Relaxed structures from a DFT study of the reaction Si-F + NH3 → Si-NH2 + HF of one molecule with one Si-F bond in fluorosilicate glass (SiOF) with 7% F (modelled as Si36F8O68)

They can include metastable forms, forms that only their symmetry keeps from distorting, and reference structures, such as a clean host or a free molecule. Many lattices were held, and may come from another functional. Learned potentials proposed many of the starting structures, and made any amorphous part.

A cell of the film with the gas or its products, at a minimum along the reaction's path (8 F, 3 H, 1 N, 68 O and 36 Si atoms), relaxed in r2SCAN+rVV10:
116
Lattice="11.9523 0.2526 0.0195 0.2552 12.1574 0.1109 0.0205 0.1107 12.0461" pbc="T T T"
Si 3.604 1.238 0.021
O 9.012 10.121 0.132
F 4.42 6.923 0.274
O 1.153 8.724 0.602
O 7.963 6.261 0.885
Si 7.559 10.072 0.851
O 9.463 1.033 0.959
O 10.651 8.199 1.058
O 4.005 10.445 1.057
O 3.411 0.802 1.575
O 7.46 8.689 1.66
Si 12.008 8.741 1.791
O 7.355 11.279 1.904
Si 7.635 7.177 2.178
Si 3.457 11.439 2.227
O 11.581 10.175 2.429
Si 9.881 1.07 2.516
O 1.918 11.153 2.587
O 11.426 0.64 2.688
O 6.233 6.732 2.852
O 0.703 7.53 2.881
O 9.629 2.539 3.131
Si 0.414 11.131 3.149
O 8.806 7.09 3.278
F 3.305 4.423 3.365
Si 7.779 11.521 3.44
O 9.243 12.178 3.48
O 4.285 11.18 3.582
O 4.516 8.572 3.848
F 6.474 0.358 3.959
Si 5.497 7.314 4.17
O 11.092 6.244 4.274
O 7.788 10.145 4.275
O 9.025 4.731 4.403
Si 0.36 7.037 4.394
Si 9.126 3.144 4.537
Si 9.505 6.257 4.466
Si 4.315 9.974 4.649
O 0.309 10.885 4.743
Si 4.003 4.652 4.76
O 4.679 6.112 4.831
O 7.633 2.639 4.9
O 5.129 3.497 4.905
O 1.582 6.33 5.118
O 6.631 7.914 5.181
O 11.757 8.573 5.243
Si 6.975 9.467 5.508
O 2.972 9.901 5.525
O 10.114 2.681 5.725
O 5.554 10.231 5.661
Si 6.458 3.295 5.774
O 9.138 6.928 5.889
Si 11.804 10.05 5.873
O 2.995 4.534 6.001
F 6.931 4.731 6.291
O 10.341 10.428 6.45
Si 1.942 5.642 6.624
O 0.093 1.043 6.786
O 7.823 9.644 6.847
O 0.45 5.077 7.03
Si 2.482 10.221 7.026
Si 10.661 2.092 7.112
O 6.199 2.418 7.096
O 0.906 9.848 7.092
F 2.34 7.08 7.264
O 2.608 11.821 7.305
Si 9.156 6.951 7.493
Si 9.278 9.842 7.519
Si 1.383 0.821 7.726
O 9.59 1.12 7.822
F 2.249 2.156 7.756
O 9.746 8.37 8.015
O 11.016 3.311 8.122
O 10.017 5.734 8.073
F 7.684 6.802 8.054
O 3.386 9.435 8.101
Si 11.363 4.881 8.179
H 2.669 3.949 8.41
N 2.656 4.971 8.391
H 3.618 5.289 8.506
Si 6.618 2.288 8.639
O 9.112 10.873 8.745
Si 8.751 0.294 8.94
O 7.199 0.794 8.898
O 7.81 3.328 9.074
O 0.851 0.541 9.211
H 2.139 5.305 9.206
O 5.32 2.692 9.538
F 12 5.135 9.617
Si 3.378 8.935 9.629
O 4.114 7.489 9.796
O 1.831 8.864 10.114
O 9.337 0.529 10.422
O 4.163 10.02 10.52
Si 8.171 3.84 10.582
O 4.79 5.081 10.628
O 8.558 5.395 10.564
Si 0.894 0.519 10.82
O 6.55 7.09 10.83
Si 5.289 3.557 10.922
Si 4.996 6.673 10.881
O 11.25 9.551 10.871
O 9.09 7.895 11.024
O 9.415 3.035 11.194
Si 0.874 9.54 11.221
O 4.589 0.25 11.345
O 2.186 1.329 11.333
Si 8.045 6.704 11.341
O 11.553 1.516 11.434
O 1.184 11.123 11.378
Si 9.947 1.545 11.514
O 6.817 3.617 11.48
Si 4.864 10.803 11.727
Si 10.012 8.997 11.771
O 6.389 10.286 11.816
O 4.285 2.818 11.943

A cell of the film with the gas or its products, at a minimum along the reaction's path (8 F, 3 H, 1 N, 68 O and 36 Si atoms), relaxed in r2SCAN+rVV10:
116
Lattice="11.9523 0.2526 0.0195 0.2552 12.1574 0.1109 0.0205 0.1107 12.0461" pbc="T T T"
Si 3.654 1.225 0.122
O 8.961 10.1 0.188
F 4.45 6.868 0.33
O 1.138 8.731 0.627
O 7.953 6.224 0.908
Si 7.517 10.013 0.92
O 9.444 0.975 0.96
O 3.91 10.419 1.016
O 10.631 8.211 1.103
O 3.512 0.759 1.676
O 7.461 8.63 1.741
Si 11.995 8.761 1.812
O 7.3 11.213 1.98
Si 7.637 7.105 2.224
Si 3.47 11.387 2.256
Si 9.855 1.025 2.516
O 11.59 10.189 2.465
O 11.415 0.647 2.681
O 1.93 11.177 2.669
O 6.235 6.649 2.902
O 0.703 7.551 2.901
F 3.793 4.348 2.986
O 9.586 2.492 3.131
Si 0.409 11.155 3.184
O 8.811 6.969 3.32
Si 7.776 11.45 3.503
O 9.242 12.112 3.485
O 4.337 11.014 3.559
O 4.455 8.415 3.962
F 6.497 0.289 4.063
Si 5.492 7.192 4.232
O 11.142 6.251 4.334
O 7.794 10.068 4.335
Si 0.332 7.125 4.417
Si 4.123 4.46 4.523
O 9.142 4.65 4.521
Si 9.546 6.197 4.527
Si 9.2 3.055 4.591
Si 4.305 9.868 4.685
O 0.254 10.948 4.778
O 5.214 3.337 4.887
O 4.687 5.943 4.865
O 7.724 2.557 5.019
O 1.602 6.509 5.188
O 6.624 7.813 5.233
O 11.714 8.651 5.232
O 2.79 4.212 5.395
O 2.95 9.905 5.55
Si 6.975 9.372 5.557
O 10.242 2.517 5.695
O 5.543 10.118 5.699
Si 6.506 3.209 5.828
O 9.186 6.896 5.936
Si 11.761 10.111 5.911
Si 1.917 5.299 6.222
F 6.916 4.679 6.293
O 10.294 10.431 6.503
O 0.583 4.595 6.797
O 0.156 0.931 6.883
O 7.808 9.551 6.904
Si 10.707 1.974 7.134
O 0.883 9.91 7.105
Si 2.47 10.206 7.063
O 6.196 2.369 7.156
H 3.538 6.588 7.377
O 2.689 11.77 7.442
Si 9.315 6.88 7.542
N 2.733 5.998 7.573
Si 9.261 9.79 7.575
F 2.312 2.154 7.736
Si 1.472 0.812 7.809
O 9.59 1.022 7.803
O 10.296 5.713 8.02
H 1.47 6.862 8.05
O 10.979 3.211 8.144
Si 11.547 4.722 8.09
F 7.877 6.601 8.146
F 0.554 7.216 8.14
O 9.776 8.339 8.066
O 3.317 9.266 8.075
H 2.964 5.375 8.346
Si 6.623 2.256 8.7
O 9.072 10.815 8.803
O 7.224 0.772 8.968
O 7.805 3.319 9.103
Si 9.023 12.402 9.078
O 0.969 0.6 9.313
F 0.421 4.682 9.402
O 5.329 2.642 9.604
Si 3.365 8.942 9.662
O 4.101 7.508 9.876
O 1.833 8.943 10.166
O 9.416 0.497 10.42
O 4.183 10.087 10.447
Si 8.172 3.839 10.606
O 4.729 5.051 10.633
O 8.613 5.381 10.591
O 6.543 7.016 10.838
Si 0.916 0.554 10.918
Si 4.978 6.63 10.915
O 11.22 9.572 10.921
Si 5.277 3.551 10.958
O 9.066 7.89 11.069
O 9.382 3.001 11.231
Si 0.843 9.573 11.262
O 4.622 0.245 11.406
Si 8.044 6.673 11.362
O 2.203 1.31 11.509
Si 9.957 1.528 11.533
O 11.565 1.571 11.484
O 6.809 3.673 11.5
O 1.126 11.155 11.457
Si 4.842 10.792 11.732
Si 9.984 8.997 11.81
O 6.337 10.205 11.893
O 4.323 2.806 12.024

A cell of the film after the reaction, with the volatile product taken out (7 F, 2 H, 1 N, 68 O and 36 Si atoms), relaxed in r2SCAN+rVV10:
114
Lattice="11.9523 0.2526 0.0195 0.2552 12.1574 0.1109 0.0205 0.1107 12.0461" pbc="T T T"
Si 3.669 1.212 0.134
O 8.943 10.099 0.148
F 4.482 6.892 0.352
O 1.132 8.768 0.615
O 7.998 6.221 0.915
Si 7.509 10.004 0.901
O 9.459 0.936 0.96
O 3.913 10.411 1.043
O 10.627 8.242 1.096
O 3.545 0.755 1.692
O 7.483 8.626 1.73
Si 11.991 8.793 1.803
O 7.296 11.204 1.962
Si 7.663 7.106 2.225
Si 3.48 11.391 2.274
Si 9.844 1.014 2.521
O 11.59 10.22 2.461
O 11.407 0.667 2.725
O 1.93 11.207 2.657
O 6.26 6.645 2.893
O 0.694 7.577 2.89
F 3.822 4.323 2.979
O 9.536 2.484 3.109
Si 0.418 11.173 3.191
O 8.827 6.987 3.335
Si 7.766 11.438 3.488
O 9.234 12.094 3.484
O 4.327 11.016 3.588
O 4.485 8.416 3.943
F 6.486 0.277 4.046
Si 5.51 7.183 4.22
O 11.156 6.228 4.31
O 7.783 10.057 4.322
Si 0.313 7.137 4.399
Si 4.093 4.47 4.527
O 9.13 4.646 4.498
Si 9.561 6.183 4.523
Si 9.155 3.05 4.569
Si 4.311 9.85 4.694
O 4.697 5.943 4.844
O 0.3 10.932 4.785
O 7.672 2.577 4.992
O 5.152 3.334 4.952
O 1.581 6.598 5.218
O 6.641 7.796 5.23
O 11.608 8.649 5.186
O 2.727 4.29 5.348
Si 6.98 9.356 5.551
O 2.954 9.859 5.553
O 10.193 2.494 5.668
O 5.548 10.098 5.712
Si 6.473 3.212 5.846
Si 11.747 10.094 5.887
O 9.223 6.848 5.956
F 6.903 4.674 6.316
Si 1.935 5.389 6.257
O 10.301 10.491 6.489
O 0.595 4.654 6.807
O 0.105 0.919 6.88
O 7.832 9.533 6.888
Si 10.667 1.979 7.114
O 0.871 9.771 7.084
Si 2.45 10.14 7.06
O 6.216 2.349 7.172
H 3.55 6.66 7.448
O 2.605 11.71 7.436
F 2.325 2.113 7.586
N 2.769 6.029 7.569
Si 9.374 6.906 7.555
Si 9.277 9.819 7.551
Si 1.449 0.808 7.767
O 9.551 1.046 7.809
O 9.853 8.381 8.022
O 10.94 3.244 8.094
Si 11.58 4.721 8.094
O 10.415 5.82 8.097
O 3.326 9.249 8.086
F 7.952 6.631 8.191
H 2.833 5.53 8.448
Si 6.625 2.253 8.72
O 9.065 10.822 8.79
O 7.212 0.766 9.01
O 7.816 3.309 9.119
Si 9.012 12.406 9.088
O 0.994 0.71 9.297
F 0.461 4.624 9.411
O 5.333 2.652 9.619
Si 3.352 8.904 9.667
O 4.121 7.493 9.895
O 1.804 8.868 10.141
O 9.437 0.48 10.417
O 4.129 10.063 10.477
Si 8.186 3.821 10.623
O 8.637 5.36 10.605
O 4.741 5.048 10.684
Si 0.937 0.567 10.895
Si 5 6.627 10.94
O 6.567 7 10.851
O 11.215 9.573 10.897
Si 5.29 3.547 10.982
O 9.089 7.875 11.051
O 9.396 2.978 11.244
Si 0.843 9.566 11.228
O 4.618 0.223 11.409
Si 8.07 6.658 11.367
O 1.155 11.146 11.351
O 2.212 1.298 11.537
Si 9.972 1.505 11.539
O 11.579 1.546 11.495
O 6.825 3.658 11.518
Si 4.822 10.77 11.742
Si 9.98 9.004 11.792
O 6.317 10.175 11.887
O 4.342 2.79 12.042

A cell of the film with the gas or its products, at a minimum along the reaction's path (8 F, 3 H, 1 N, 68 O and 36 Si atoms), relaxed in r2SCAN+rVV10:
116
Lattice="11.5914 -0.0916 -0.1831 -0.0939 12.4355 0.1593 -0.1826 0.161 11.8605" pbc="T T T"
O 5.432 3.315 0.072
Si 0.887 7.604 0.248
O 1.493 6.103 0.297
O 2.08 8.709 0.293
O 10.685 0.74 0.405
Si 9.061 4.261 0.357
F 5.861 7.283 0.391
Si 2.871 5.333 0.53
O 8.97 11.062 0.574
Si 10.496 11.558 0.59
Si 7.493 10.486 0.766
O 7.912 3.323 1.004
O 2.599 3.892 1.196
Si 6.374 3.045 1.336
O 7.567 8.964 1.301
Si 5.629 0.106 1.476
O 9.679 5.173 1.532
O -0.074 7.858 1.511
F 3.702 6.206 1.568
Si 6.636 7.709 1.708
O 6.639 11.378 1.825
O 6.257 1.543 1.859
O 11.203 11.082 1.954
O 7.522 6.44 2.163
F 0.95 2.282 2.37
F 5.901 4.015 2.506
Si 2.209 3.209 2.6
O 4.255 12.338 2.603
Si 8.907 5.903 2.763
Si 11.313 7.673 2.927
O 5.617 8.007 2.896
O 3.453 2.331 3.118
O 9.842 7.108 3.263
H 3.569 6.396 3.546
Si 10.847 10.633 3.462
H 4.884 5.406 3.58
O 11.357 9.111 3.621
Si 3.794 0.837 3.651
O 1.837 4.345 3.67
O 0.854 6.78 3.737
O 9.261 10.856 3.741
O 8.663 4.915 4.019
N 4.377 6.125 4.1
O 2.434 0.217 4.214
Si 5.5 7.682 4.512
Si 0.998 5.395 4.561
O 6.94 11.846 4.694
O 4.915 0.9 4.815
O 11.166 4.695 4.756
O 0.051 11.564 4.765
H 4.048 5.704 4.967
O 6.621 8.851 5.018
Si 8.477 11.455 5.037
O 4.134 8.354 5.133
Si 9.639 4.479 5.243
F 6.338 6.517 5.314
O 9.369 0.32 5.376
O 2.229 10.193 5.364
Si 1.543 11.655 5.35
O 9.421 2.917 5.51
Si 5.66 12.116 5.644
O 4.684 10.853 5.849
O 1.87 5.676 5.888
Si 3.634 9.634 5.952
O 8.444 10.339 6.207
Si 9.736 1.562 6.313
Si 7.528 9.009 6.322
O 9.389 5.315 6.595
O 8.512 7.768 6.554
O 11.296 1.537 6.75
O 1.528 12.264 6.846
O 6.297 0.067 6.958
O 3.161 3.916 7.372
Si 2.31 5.286 7.385
Si 8.972 6.578 7.509
O 3.372 9.152 7.474
O 8.811 1.504 7.622
F 6.608 9.165 7.615
Si 0.843 0.796 7.725
O 4.431 1.615 7.771
O 3.172 6.511 7.981
Si 5.595 0.625 8.293
Si 3.301 2.608 8.336
F 1.015 5.04 8.273
O 1.088 8.028 8.303
O 1.899 1.822 8.386
O 10.229 7.108 8.366
Si 2.708 8.017 8.398
O 7.795 6.163 8.544
O 10.894 9.692 8.916
Si 8.173 2.022 8.986
O 8.075 3.626 9.001
Si 11.309 8.116 8.966
O 0.049 12.322 9.021
O 6.694 1.41 9.181
O 4.892 11.892 9.397
Si 7.465 4.998 9.597
O 3.799 3.104 9.79
O 5.86 4.853 9.78
O 3.136 8.317 9.924
Si 0.105 10.966 9.884
O 1.653 10.507 10.076
O 9.101 1.531 10.208
F 0.074 2.215 10.462
Si 4.648 4.194 10.619
O -0.101 7.865 10.723
Si 2.666 9.533 10.889
Si 5.075 11.422 10.93
O 8.204 5.287 11.022
Si 10.334 2.013 11.125
O 3.584 5.332 11.072
O 6.528 10.748 11.198
O 11.065 11.114 11.162
O 3.943 10.362 11.367
O 10.078 3.491 11.693
O 5.005 0.263 11.773

A cell of the film with the gas or its products, at a minimum along the reaction's path (8 F, 3 H, 1 N, 68 O and 36 Si atoms), relaxed in r2SCAN+rVV10:
116
Lattice="11.5914 -0.0916 -0.1831 -0.0939 12.4355 0.1593 -0.1826 0.161 11.8605" pbc="T T T"
O 5.069 0.081 -0.074
Si 0.887 7.574 0.208
O 2.111 8.643 0.219
O 10.719 0.807 0.263
F 5.963 7.211 0.258
Si 8.961 4.282 0.381
O 1.474 6.085 0.434
O 8.965 11.162 0.557
Si 10.502 11.637 0.558
Si 2.861 5.325 0.687
Si 7.491 10.568 0.718
O 7.855 3.282 1.005
Si 6.29 3.047 1.237
O 2.569 3.82 1.192
O 11.467 7.847 1.226
O 7.57 9.019 1.19
Si 5.552 0.108 1.475
O 9.544 5.194 1.575
Si 6.615 7.779 1.581
O 6.127 1.573 1.825
F 3.641 6.094 1.841
O 6.612 11.416 1.797
O 11.173 11.252 1.966
F 5.771 4.08 2.331
O 7.431 6.577 2.293
F 0.91 2.251 2.423
Si 2.168 3.189 2.618
O 5.453 8.219 2.604
O 4.214 12.311 2.642
Si 8.847 5.991 2.804
Si 11.284 7.75 2.833
O 3.407 2.319 3.163
O 9.809 7.212 3.195
Si 10.81 10.712 3.437
O 11.348 9.195 3.522
O 1.791 4.375 3.625
O 0.813 6.842 3.625
Si 3.745 0.826 3.679
O 9.218 10.9 3.718
H 5.67 5.575 3.777
O 8.638 5.047 4.101
O 2.385 0.204 4.238
Si 5.295 7.857 4.18
Si 0.995 5.484 4.48
N 5.24 6.158 4.497
H 4.278 5.83 4.601
O 11.165 4.809 4.746
O 3.918 8.478 4.741
O 6.888 11.802 4.715
O 4.863 0.876 4.847
O -0.033 11.617 4.791
O 6.567 8.55 4.914
Si 8.424 11.404 5.047
Si 9.658 4.482 5.243
O 9.499 2.88 5.328
Si 1.451 11.704 5.394
O 9.286 0.236 5.51
O 2.095 10.229 5.456
Si 5.598 12.079 5.651
H 6.003 5.515 5.756
O 1.926 5.807 5.763
Si 3.535 9.612 5.823
O 4.646 10.781 5.76
O 8.36 10.153 6.08
Si 7.478 8.808 6.215
Si 9.656 1.593 6.292
O 8.435 7.549 6.412
F 6.486 5.044 6.476
O 9.44 5.167 6.69
O 11.171 1.549 6.861
O 1.437 12.337 6.873
O 6.101 12.439 7.141
O 3.068 3.87 7.18
Si 2.279 5.274 7.241
O 3.458 8.95 7.287
O 8.613 1.745 7.499
Si 8.993 6.497 7.493
F 6.532 8.979 7.477
Si 0.776 0.849 7.787
O 4.397 1.66 7.815
F 0.921 5.024 8.034
O 3.134 6.409 8.002
O 10.258 7.185 8.219
O 1.124 8.068 8.225
Si 5.53 0.628 8.309
Si 3.245 2.682 8.278
Si 2.738 7.953 8.321
O 1.856 1.876 8.4
O 7.891 6.233 8.639
Si 11.351 8.115 8.905
O 10.941 9.694 8.942
Si 8.079 2.1 8.956
O 7.897 3.677 9.122
O 0.055 12.352 9.108
O 6.664 1.36 9.195
O 4.79 11.906 9.404
Si 7.378 5.104 9.648
O 3.688 3.356 9.676
O 5.766 5.085 9.774
O 3.19 8.34 9.817
Si 0.139 10.967 9.921
O 9.137 1.589 10.062
O 1.694 10.521 10.081
F 0.057 2.424 10.388
Si 4.59 4.334 10.585
O -0.033 7.754 10.636
Si 2.702 9.496 10.839
Si 5.031 11.432 10.925
Si 10.316 2.112 11.026
O 8.073 5.353 11.106
O 3.601 5.434 11.239
O 6.534 10.858 11.151
O 11.092 11.071 11.205
O 3.989 10.284 11.362
O 9.985 3.55 11.664
O 5.261 3.437 11.758

A cell of the film after the reaction, with the volatile product taken out (7 F, 2 H, 1 N, 68 O and 36 Si atoms), relaxed in r2SCAN+rVV10:
114
Lattice="11.5914 -0.0916 -0.1831 -0.0939 12.4355 0.1593 -0.1826 0.161 11.8605" pbc="T T T"
O 5.373 3.28 -0.021
Si 0.864 7.589 0.211
O 2.076 8.669 0.204
O 10.59 0.81 0.335
Si 8.99 4.288 0.326
F 5.913 7.159 0.257
O 1.458 6.106 0.44
O 8.937 11.097 0.535
Si 10.451 11.63 0.558
Si 2.841 5.342 0.699
Si 7.46 10.514 0.702
O 7.859 3.275 0.875
Si 6.32 3.034 1.248
O 2.538 3.832 1.179
O 11.452 7.868 1.233
O 7.536 8.964 1.156
Si 5.58 0.099 1.469
O 9.559 5.157 1.558
Si 6.583 7.729 1.573
O 6.207 1.543 1.814
O 6.598 11.368 1.789
F 3.614 6.088 1.868
O 11.149 11.208 1.943
O 7.442 6.537 2.242
F 0.923 2.224 2.406
F 5.896 4.033 2.404
Si 2.163 3.188 2.604
O 5.449 8.175 2.612
O 4.234 12.334 2.631
Si 8.848 5.968 2.771
Si 11.278 7.749 2.838
O 3.422 2.34 3.143
O 9.812 7.178 3.186
Si 10.79 10.706 3.428
O 11.314 9.186 3.546
O 1.757 4.358 3.617
O 0.827 6.855 3.617
Si 3.752 0.844 3.662
O 9.2 10.909 3.712
O 8.627 5.032 4.078
O 2.379 0.225 4.192
Si 5.326 7.857 4.21
H 6.105 5.632 4.404
Si 1.009 5.496 4.472
H 4.469 5.732 4.654
N 5.346 6.24 4.694
O 3.933 8.507 4.711
O 6.879 11.812 4.723
O 4.851 0.885 4.849
O 11.166 4.862 4.756
O -0.039 11.636 4.755
O 6.599 8.652 4.862
Si 8.419 11.42 5.044
Si 9.666 4.495 5.216
O 9.529 2.893 5.293
Si 1.45 11.718 5.346
O 2.089 10.241 5.396
O 9.292 0.257 5.488
Si 5.584 12.085 5.655
O 1.945 5.795 5.753
Si 3.519 9.616 5.796
O 4.624 10.798 5.787
O 8.382 10.184 6.099
Si 7.475 8.85 6.192
Si 9.675 1.61 6.263
O 8.41 7.567 6.399
O 9.374 5.173 6.659
O 11.191 1.574 6.832
O 1.45 12.35 6.826
O 6.103 12.457 7.136
O 3.084 3.878 7.215
Si 2.27 5.269 7.239
O 3.386 8.948 7.255
F 6.518 9.006 7.449
O 8.619 1.791 7.456
Si 8.951 6.506 7.476
Si 0.787 0.848 7.749
O 4.457 1.713 7.863
F 0.891 4.997 7.991
O 3.083 6.415 8.025
O 1.06 8.06 8.224
Si 5.562 0.634 8.323
Si 3.254 2.685 8.31
O 10.186 7.172 8.263
Si 2.68 7.963 8.308
O 1.877 1.851 8.389
O 7.782 6.173 8.542
Si 8.13 2.083 8.943
Si 11.297 8.113 8.92
O 10.886 9.692 8.956
O 0.029 12.342 9.038
O 7.891 3.651 9.145
O 6.74 1.304 9.208
O 4.788 11.92 9.399
Si 7.37 5.086 9.649
O 3.654 3.353 9.724
O 5.765 5.035 9.823
O 3.146 8.368 9.795
Si 0.097 10.985 9.896
O 9.259 1.591 9.98
O 1.649 10.537 10.059
F 0.183 2.302 10.551
Si 4.561 4.325 10.637
O -0.074 7.754 10.647
Si 2.661 9.521 10.821
Si 5.015 11.434 10.918
Si 10.354 2.092 11.051
O 8.138 5.4 11.055
O 6.502 10.819 11.137
O 11.062 11.151 11.172
O 3.585 5.458 11.251
O 3.942 10.315 11.348
O 10.018 3.563 11.602
O 4.909 0.25 11.78

A cell of the film after the reaction, with the volatile product taken out (7 F, 2 H, 1 N, 68 O and 36 Si atoms), relaxed in r2SCAN+rVV10:
114
Lattice="11.5914 -0.0916 -0.1831 -0.0939 12.4355 0.1593 -0.1826 0.161 11.8605" pbc="T T T"
O 5.079 0.088 -0.077
Si 0.868 7.58 0.208
O 2.084 8.655 0.206
O 10.659 0.807 0.293
Si 8.979 4.289 0.344
F 5.937 7.186 0.255
O 1.46 6.094 0.431
O 8.943 11.134 0.542
Si 10.471 11.631 0.553
Si 2.849 5.342 0.695
Si 7.47 10.539 0.711
O 7.857 3.289 0.932
Si 6.305 3.047 1.247
O 2.558 3.833 1.188
O 11.455 7.857 1.23
O 7.55 8.991 1.174
Si 5.567 0.108 1.472
O 9.56 5.18 1.554
Si 6.595 7.752 1.58
O 6.173 1.561 1.818
O 6.602 11.394 1.794
F 3.618 6.108 1.853
O 11.156 11.226 1.949
O 7.444 6.556 2.257
F 0.919 2.24 2.407
F 5.839 4.059 2.377
Si 2.166 3.193 2.611
O 5.45 8.191 2.612
O 4.224 12.329 2.636
Si 8.851 5.979 2.776
Si 11.283 7.751 2.837
O 3.414 2.334 3.157
O 9.817 7.186 3.196
Si 10.795 10.71 3.429
O 11.325 9.192 3.534
O 1.766 4.366 3.623
O 0.828 6.856 3.622
Si 3.747 0.838 3.671
O 9.204 10.907 3.712
O 8.634 5.03 4.074
O 2.38 0.216 4.213
Si 5.321 7.852 4.205
H 6.044 5.599 4.318
Si 1.009 5.499 4.477
H 4.434 5.751 4.688
N 5.329 6.228 4.666
O 3.928 8.497 4.717
O 6.88 11.809 4.721
O 11.169 4.855 4.759
O -0.04 11.63 4.767
O 4.854 0.883 4.85
O 6.595 8.639 4.867
Si 8.42 11.416 5.043
Si 9.667 4.491 5.217
O 9.525 2.889 5.302
O 2.087 10.232 5.416
Si 1.448 11.709 5.364
O 9.289 0.253 5.49
Si 5.586 12.08 5.653
O 1.942 5.803 5.76
Si 3.522 9.61 5.801
O 4.625 10.793 5.775
O 8.378 10.179 6.096
Si 7.474 8.843 6.193
Si 9.669 1.604 6.271
O 8.417 7.567 6.399
O 9.372 5.169 6.658
O 11.182 1.561 6.845
O 1.44 12.338 6.845
O 6.098 12.446 7.138
O 3.079 3.873 7.203
Si 2.276 5.271 7.241
O 3.408 8.947 7.265
O 8.614 1.776 7.466
Si 8.962 6.506 7.475
F 6.52 8.999 7.452
Si 0.781 0.843 7.764
O 4.433 1.693 7.846
F 0.904 5.006 8.007
O 3.107 6.409 8.022
O 10.208 7.167 8.248
O 1.083 8.051 8.226
Si 5.545 0.626 8.318
Si 3.248 2.681 8.3
Si 2.702 7.956 8.312
O 1.868 1.855 8.392
O 7.802 6.185 8.554
Si 8.106 2.086 8.944
Si 11.316 8.107 8.913
O 10.907 9.686 8.942
O 7.882 3.658 9.126
O 0.034 12.342 9.067
O 6.709 1.319 9.201
O 4.783 11.912 9.402
Si 7.368 5.09 9.644
O 3.662 3.355 9.707
O 5.759 5.055 9.796
O 3.164 8.358 9.802
Si 0.11 10.971 9.902
O 9.205 1.589 10.011
O 1.664 10.527 10.064
F 0.127 2.366 10.461
Si 4.568 4.33 10.616
O -0.067 7.751 10.643
Si 2.675 9.51 10.827
Si 5.017 11.433 10.924
Si 10.341 2.102 11.031
O 8.115 5.382 11.064
O 6.509 10.835 11.145
O 3.592 5.452 11.247
O 11.068 11.104 11.182
O 3.955 10.304 11.356
O 10.002 3.557 11.623
O 5.222 3.442 11.803

A cell of the film with the gas or its products, at a minimum along the reaction's path (8 F, 3 H, 1 N, 68 O and 36 Si atoms), relaxed in r2SCAN+rVV10:
116
Lattice="12.0532 0.0236 -0.2607 0.0233 12.0602 -0.1696 -0.2632 -0.1715 11.6149" pbc="T T T"
O 5.74 3.752 -0.115
O 10.945 2.654 0.018
Si 4.198 11.393 -0.04
O 2.991 7.519 0.074
O 8.966 0.97 0.368
O 11.17 8.333 0.397
O 7.16 7.05 0.568
O 5.625 11.105 0.648
O 3.472 2.721 0.892
H 7.767 10.123 0.895
O 3.137 0.15 1.067
Si 9.92 2.054 1.122
Si 4.646 3.833 1.066
O 3.997 5.291 1.056
H 8.282 11.642 1.23
Si 3.28 6.68 1.416
N 7.824 10.816 1.648
Si 2.908 1.53 1.847
O 8.918 3.14 1.761
Si 10.706 8.335 1.938
Si 7.846 7.054 2.034
O 9.109 8.078 2.046
O 1.835 6.469 2.089
O 1.336 1.684 2.164
O 10.782 1.336 2.265
Si 6.109 11.377 2.251
O 6.135 0.969 2.407
O 8.364 5.584 2.392
H 8.421 10.465 2.398
O 5.4 3.507 2.478
O 4.247 7.436 2.473
O 11.02 9.818 2.508
O 11.508 7.182 2.729
O 4.661 10.754 2.814
Si 8.893 4.2 2.983
O 6.776 7.538 3.135
Si 0.189 1.336 3.235
O 3.735 1.627 3.257
Si 5.305 2.07 3.251
Si 0.907 6.55 3.39
O 10.393 4.334 3.532
Si 5.27 7.481 3.726
O 0.405 11.911 3.668
Si 11.47 10.706 3.788
F 6.801 11.171 3.77
O 0.8 5.044 3.957
O 7.962 3.718 4.205
O 2.575 9.815 4.16
Si 4.155 10.18 4.215
Si 11.768 4.044 4.306
O 0.171 2.485 4.38
O 10.109 11.34 4.386
O 1.549 7.471 4.547
O 4.962 8.814 4.579
O 5.921 2.191 4.745
O 5.085 6.227 4.748
O 8.444 1.278 5.064
Si 1.599 8.975 5.143
O 0.154 9.71 5.104
Si 7.442 2.535 5.159
O 4.328 11.225 5.429
Si 9.499 0.244 5.701
F 7.546 9.382 5.655
O 11.603 4.387 5.88
F 11.369 6.983 5.977
F 10.679 1.077 6.348
Si 4.805 6.005 6.326
O 3.744 4.776 6.555
F 7.435 3.018 6.665
O 2.096 8.917 6.678
O 8.891 11.387 6.685
Si 7.655 10.372 6.878
Si -0.123 5.688 7.003
O 4.15 7.307 7.005
Si 4.741 11.197 6.976
O 6.18 5.672 7.093
O 6.354 11.289 7.088
O 1.458 5.902 7.237
Si 3.342 8.542 7.643
Si 2.602 4.851 7.696
O 4.322 9.824 7.723
O 3.993 0.389 7.839
O 1.846 3.464 8.027
O 8.565 5.523 8.098
O 7.938 9.413 8.147
O 11.215 5.599 8.162
Si 6.988 5.463 8.466
F 3.315 5.352 9.027
Si 9.873 5.535 9.035
O 2.886 8.181 9.148
O 11.809 2.478 9.167
O 6.613 4.07 9.178
Si 3.733 1.039 9.286
O 4.539 2.445 9.333
Si 1.338 2.735 9.385
O 2.157 1.361 9.523
O 6.727 6.649 9.526
O 9.378 1.571 9.558
Si 8.341 9.803 9.658
O 8.027 11.369 9.841
O 9.891 4.177 9.892
O 9.9 9.48 9.947
Si 10.466 2.681 10.032
O 9.861 6.823 10.018
F 0.043 8.126 9.985
Si 5.882 2.959 10.07
O 6.856 1.683 10.277
O 4.242 0.032 10.418
Si 8.208 0.843 10.42
Si 10.687 8.15 10.431
F 1.625 3.733 10.585
Si 3.425 8.374 10.663
O 7.481 8.923 10.706
Si 6.52 7.608 10.789
O 5.011 8.107 10.762
O 3.147 9.884 11.134
